Relaxed crystal structures

Ta3Zn2N2 (P63/mmc), relaxed in r2SCAN:
{"group": "P6_3/mmc", "cell": {"a": 2.911, "c": 24.978}, "sites": [["Ta", "2b", 0, 0, 0.25], ["Ta", "4e", 0, 0, 0.1341], ["N", "4f", "1/3", "2/3", 0.1926], ["Zn", "4f", "1/3", "2/3", 0.5425]]}

Ta3Zn2N2 (P63/mmc), relaxed in r2SCAN:
{"group": "P6_3/mmc", "cell": {"a": 2.928, "c": 24.593}, "sites": [["Ta", "2d", "2/3", "1/3", 0.25], ["Ta", "4e", 0, 0, 0.1355], ["N", "4f", "1/3", "2/3", 0.1935], ["Zn", "4f", "1/3", "2/3", 0.5435]]}

Ta8Zn3 (C2/m), relaxed in r2SCAN:
{"group": "C2/m", "cell": {"a": 4.467, "b": 3.397, "c": 24.843, "beta": 94.31}, "sites": [["Zn", "2a", 0, 0, 0], ["Ta", "4i", 0.537, 0, 0.0886], ["Ta", "4i", 0.0769, 0, 0.1822], ["Ta", "4i", 0.6191, 0, 0.278], ["Ta", "4i", 0.1608, 0, 0.3717], ["Zn", "4i", 0.6871, 0, 0.4598]]}

Ta2ZnN (P-3m1), relaxed in r2SCAN:
{"group": "P-3m1", "cell": {"a": 3.034, "c": 13.796}, "sites": [["Zn", "2d", "1/3", "2/3", 0.07], ["Ta", "2d", "2/3", "1/3", 0.2279], ["N", "2c", 0, 0, 0.3225], ["Ta", "2d", "1/3", "2/3", 0.4151]]}

Ta17Zn5 (P2/m), relaxed in r2SCAN:
{"group": "P2/m", "cell": {"a": 4.561, "b": 3.366, "c": 24.802, "beta": 94.12}, "sites": [["Zn", "1a", 0, 0, 0], ["Ta", "1e", 0.5, 0.5, 0], ["Ta", "2m", 0.5348, 0, 0.0899], ["Ta", "2n", 0.0346, 0.5, 0.0902], ["Ta", "2m", 0.0723, 0, 0.1848], ["Ta", "2n", 0.5716, 0.5, 0.1828], ["Ta", "2m", 0.6099, 0, 0.2781], ["Ta", "2n", 0.1103, 0.5, 0.2792], ["Ta", "2m", 0.1492, 0, 0.3715], ["Ta", "2n", 0.6492, 0.5, 0.3711], ["Zn", "2m", 0.6752, 0, 0.4596], ["Zn", "2n", 0.1751, 0.5, 0.4597]]}

Ta17Zn5 (P2/m), relaxed in PBEsol:
{"group": "P2/m", "cell": {"a": 4.52, "b": 3.343, "c": 24.676, "beta": 94.22}, "sites": [["Zn", "1a", 0, 0, 0], ["Ta", "1e", 0.5, 0.5, 0], ["Ta", "2m", 0.5363, 0, 0.09], ["Ta", "2n", 0.0362, 0.5, 0.09], ["Ta", "2m", 0.0743, 0, 0.1847], ["Ta", "2n", 0.5736, 0.5, 0.1831], ["Ta", "2m", 0.612, 0, 0.2782], ["Ta", "2n", 0.1123, 0.5, 0.279], ["Ta", "2m", 0.1519, 0, 0.3714], ["Ta", "2n", 0.652, 0.5, 0.3712], ["Zn", "2m", 0.6775, 0, 0.4597], ["Zn", "2n", 0.1773, 0.5, 0.4597]]}

Ta9Zn2 (P-1), relaxed in r2SCAN:
{"group": "P-1", "cell": {"a": 5.521, "b": 7.26, "c": 34.243, "alpha": 89.38, "beta": 92.46, "gamma": 77.16}, "sites": [["Ta", "1a", 0, 0, 0], ["Ta", "2i", 0.3978, 0.1985, 0], ["Ta", "2i", 0.7986, 0.3944, 0], ["Ta", "2i", 0.123, 0.2943, 0.0673], ["Ta", "2i", 0.5201, 0.493, 0.0679], ["Ta", "2i", 0.917, 0.6919, 0.0673], ["Ta", "2i", 0.3213, 0.8924, 0.0673], ["Ta", "2i", 0.7184, 0.0937, 0.0674], ["Zn", "2i", 1.0399, 0.986, 0.1348], ["Ta", "2i", 0.435, 0.187, 0.1348], ["Ta", "2i", 0.837, 0.3887, 0.1348], ["Ta", "2i", 0.2429, 0.5835, 0.1347], ["Ta", "2i", 0.645, 0.7852, 0.1347], ["Ta", "2i", 0.1626, 0.2812, 0.2022], ["Ta", "2i", 0.5598, 0.4795, 0.2015], ["Ta", "2i", 0.9573, 0.6779, 0.2021], ["Ta", "2i", 0.3616, 0.8795, 0.2023], ["Ta", "2i", 0.7586, 0.0794, 0.2023], ["Ta", "2i", 1.0796, 0.9725, 0.2697], ["Ta", "2i", 0.4799, 0.1724, 0.2699], ["Ta", "2i", 0.8801, 0.37, 0.2695], ["Ta", "2i", 0.2804, 0.5759, 0.2694], ["Ta", "2i", 0.68, 0.7728, 0.2697], ["Ta", "2i", 0.2035, 0.266, 0.3375], ["Ta", "2i", 0.6006, 0.4659, 0.337], ["Ta", "2i", 0.9977, 0.6653, 0.3372], ["Ta", "2i", 0.3971, 0.8661, 0.3377], ["Ta", "2i", 0.8017, 0.0656, 0.338], ["Ta", "2i", 1.1114, 0.9577, 0.4051], ["Ta", "2i", 0.5368, 0.1611, 0.4045], ["Ta", "2i", 0.9326, 0.3605, 0.4041], ["Ta", "2i", 0.316, 0.5589, 0.4041], ["Ta", "2i", 0.703, 0.7573, 0.4042], ["Zn", "2i", 0.9616, 0.1439, 0.4727], ["Zn", "2i", 0.6732, -0.0468, 0.4735], ["Zn", "2i", 0.651, 0.4624, 0.4681], ["Zn", "2i", 0.3001, 0.2993, 0.4694], ["Zn", "2i", 0.3558, 0.7831, 0.471], ["Zn", "2i", 1.0057, 0.6272, 0.4683]]}

Ta3Zn (P4/nmm), relaxed in r2SCAN:
{"group": "P4/nmm", "origin": 2, "cell": {"a": 3.352, "c": 12.255}, "sites": [["Zn", "2c", 0.25, 0.25, 0.0551], ["Ta", "2c", 0.25, 0.25, 0.8193], ["Ta", "2c", 0.25, 0.25, 0.2997], ["Ta", "2c", 0.25, 0.25, 0.5684]]}

Ta4Zn (P21/m), relaxed in r2SCAN:
{"group": "P2_1/m", "cell": {"a": 4.544, "b": 3.391, "c": 44.933, "beta": 90.56}, "sites": [["Ta", "2e", 0.0025, 0.25, 0.0258], ["Ta", "2e", 0.5025, 0.75, 0.0264], ["Ta", "2e", 0.5075, 0.25, 0.0777], ["Ta", "2e", 0.0075, 0.75, 0.0776], ["Zn", "2e", 0.0123, 0.25, 0.127], ["Ta", "2e", 0.5123, 0.75, 0.1271], ["Ta", "2e", 0.5169, 0.25, 0.1763], ["Ta", "2e", 0.0169, 0.75, 0.1764], ["Ta", "2e", 0.0219, 0.25, 0.2286], ["Ta", "2e", 0.5217, 0.75, 0.2272], ["Ta", "2e", 0.5268, 0.25, 0.2796], ["Ta", "2e", 0.0269, 0.75, 0.2811], ["Ta", "2e", 0.032, 0.25, 0.3318], ["Ta", "2e", 0.532, 0.75, 0.3316], ["Zn", "2e", 0.5362, 0.25, 0.3808], ["Ta", "2e", 0.0364, 0.75, 0.3814], ["Ta", "2e", 0.0384, 0.25, 0.4298], ["Ta", "2e", 0.5384, 0.75, 0.4293], ["Zn", "2e", 0.5538, 0.25, 0.4779], ["Zn", "2e", 0.0535, 0.75, 0.4779]]}

Ta9Zn (Cmmm), relaxed in r2SCAN:
{"group": "Cmmm", "cell": {"a": 4.612, "b": 22.795, "c": 3.361}, "sites": [["Zn", "2a", 0, 0, 0], ["Ta", "2c", 0.5, 0, 0.5], ["Ta", "4i", 0, 0.5975, 0], ["Ta", "4j", 0, 0.0978, 0.5], ["Ta", "4i", 0, 0.2001, 0], ["Ta", "4j", 0, 0.6972, 0.5]]}

Ta33Zn7 (P21/m), relaxed in r2SCAN:
{"group": "P2_1/m", "cell": {"a": 4.547, "b": 3.382, "c": 90.5, "beta": 90.16}, "sites": [["Ta", "2e", 0.0007, 0.25, 0.0128], ["Ta", "2e", 0.5007, 0.75, 0.0131], ["Ta", "2e", 0.5022, 0.25, 0.0386], ["Ta", "2e", 0.0021, 0.75, 0.0385], ["Zn", "2e", 0.0035, 0.25, 0.0631], ["Ta", "2e", 0.5035, 0.75, 0.0632], ["Ta", "2e", 0.5049, 0.25, 0.0877], ["Ta", "2e", 0.0049, 0.75, 0.0877], ["Ta", "2e", 0.0063, 0.25, 0.1137], ["Ta", "2e", 0.5062, 0.75, 0.1129], ["Ta", "2e", 0.5077, 0.25, 0.1389], ["Ta", "2e", 0.0077, 0.75, 0.1397], ["Ta", "2e", 0.0091, 0.25, 0.1649], ["Ta", "2e", 0.5091, 0.75, 0.1649], ["Zn", "2e", 0.5104, 0.25, 0.1894], ["Ta", "2e", 0.0104, 0.75, 0.1894], ["Ta", "2e", 0.0117, 0.25, 0.214], ["Ta", "2e", 0.5117, 0.75, 0.214], ["Ta", "2e", 0.5131, 0.25, 0.24], ["Ta", "2e", 0.0131, 0.75, 0.2392], ["Ta", "2e", 0.0145, 0.25, 0.2652], ["Ta", "2e", 0.5146, 0.75, 0.266], ["Ta", "2e", 0.516, 0.25, 0.2912], ["Ta", "2e", 0.016, 0.75, 0.2911], ["Zn", "2e", 0.0173, 0.25, 0.3157], ["Ta", "2e", 0.5173, 0.75, 0.3158], ["Ta", "2e", 0.5185, 0.25, 0.3403], ["Ta", "2e", 0.0186, 0.75, 0.3403], ["Ta", "2e", 0.0199, 0.25, 0.3662], ["Ta", "2e", 0.5199, 0.75, 0.3657], ["Ta", "2e", 0.5212, 0.25, 0.3917], ["Ta", "2e", 0.0213, 0.75, 0.392], ["Ta", "2e", 0.0227, 0.25, 0.4171], ["Ta", "2e", 0.5227, 0.75, 0.4171], ["Zn", "2e", 0.5251, 0.25, 0.4414], ["Zn", "2e", 0.025, 0.75, 0.4414], ["Ta", "2e", 0.0241, 0.25, 0.4654], ["Ta", "2e", 0.5244, 0.75, 0.4653], ["Zn", "2e", 0.5448, 0.25, 0.489], ["Zn", "2e", 0.0449, 0.75, 0.4891]]}

Ta5Zn (P21/m), relaxed in r2SCAN:
{"group": "P2_1/m", "cell": {"a": 4.569, "b": 3.38, "c": 67.71, "beta": 90.39}, "sites": [["Ta", "2e", 0.0017, 0.25, 0.0171], ["Ta", "2e", 0.5017, 0.75, 0.0175], ["Ta", "2e", 0.5051, 0.25, 0.0515], ["Ta", "2e", 0.005, 0.75, 0.0514], ["Zn", "2e", 0.0083, 0.25, 0.0842], ["Ta", "2e", 0.5083, 0.75, 0.0842], ["Ta", "2e", 0.5115, 0.25, 0.117], ["Ta", "2e", 0.0115, 0.75, 0.117], ["Ta", "2e", 0.015, 0.25, 0.1516], ["Ta", "2e", 0.5149, 0.75, 0.1507], ["Ta", "2e", 0.5183, 0.25, 0.1853], ["Ta", "2e", 0.0184, 0.75, 0.1863], ["Ta", "2e", 0.0218, 0.25, 0.2199], ["Ta", "2e", 0.5217, 0.75, 0.2198], ["Zn", "2e", 0.525, 0.25, 0.2526], ["Ta", "2e", 0.025, 0.75, 0.2526], ["Ta", "2e", 0.028, 0.25, 0.2853], ["Ta", "2e", 0.5281, 0.75, 0.2854], ["Ta", "2e", 0.5315, 0.25, 0.32], ["Ta", "2e", 0.0314, 0.75, 0.319], ["Ta", "2e", 0.0349, 0.25, 0.3537], ["Ta", "2e", 0.535, 0.75, 0.3547], ["Ta", "2e", 0.5387, 0.25, 0.3884], ["Ta", "2e", 0.0387, 0.75, 0.3882], ["Zn", "2e", 0.0415, 0.25, 0.4208], ["Ta", "2e", 0.5417, 0.75, 0.4213], ["Ta", "2e", 0.542, 0.25, 0.4534], ["Ta", "2e", 0.0419, 0.75, 0.4531], ["Zn", "2e", 0.0568, 0.25, 0.4853], ["Zn", "2e", 0.5562, 0.75, 0.4854]]}

Ta5Zn (P4/mmm), relaxed in r2SCAN:
{"group": "P4/mmm", "cell": {"a": 3.336, "c": 9.323}, "sites": [["Ta", "1a", 0, 0, 0], ["Ta", "2g", 0, 0, 0.3427], ["Ta", "2h", 0.5, 0.5, 0.1746], ["Zn", "1d", 0.5, 0.5, 0.5]]}

Ta5Zn (Cmmm), relaxed in r2SCAN:
{"group": "Cmmm", "cell": {"a": 14.247, "b": 14.157, "c": 5.216}, "sites": [["Zn", "2a", 0, 0, 0], ["Zn", "8p", 0.405, 0.3402, 0], ["Ta", "4g", 0.3936, 0, 0], ["Ta", "8p", 0.2957, 0.1715, 0], ["Ta", "2c", 0.5, 0, 0.5], ["Ta", "4j", 0, 0.9009, 0.5], ["Ta", "8q", 0.3333, 0.3001, 0.5], ["Ta", "8q", 0.164, 0.4012, 0.5], ["Ta", "8o", 0.1801, 0, 0.2541], ["Ta", "8n", 0, 0.6846, 0.2504]]}
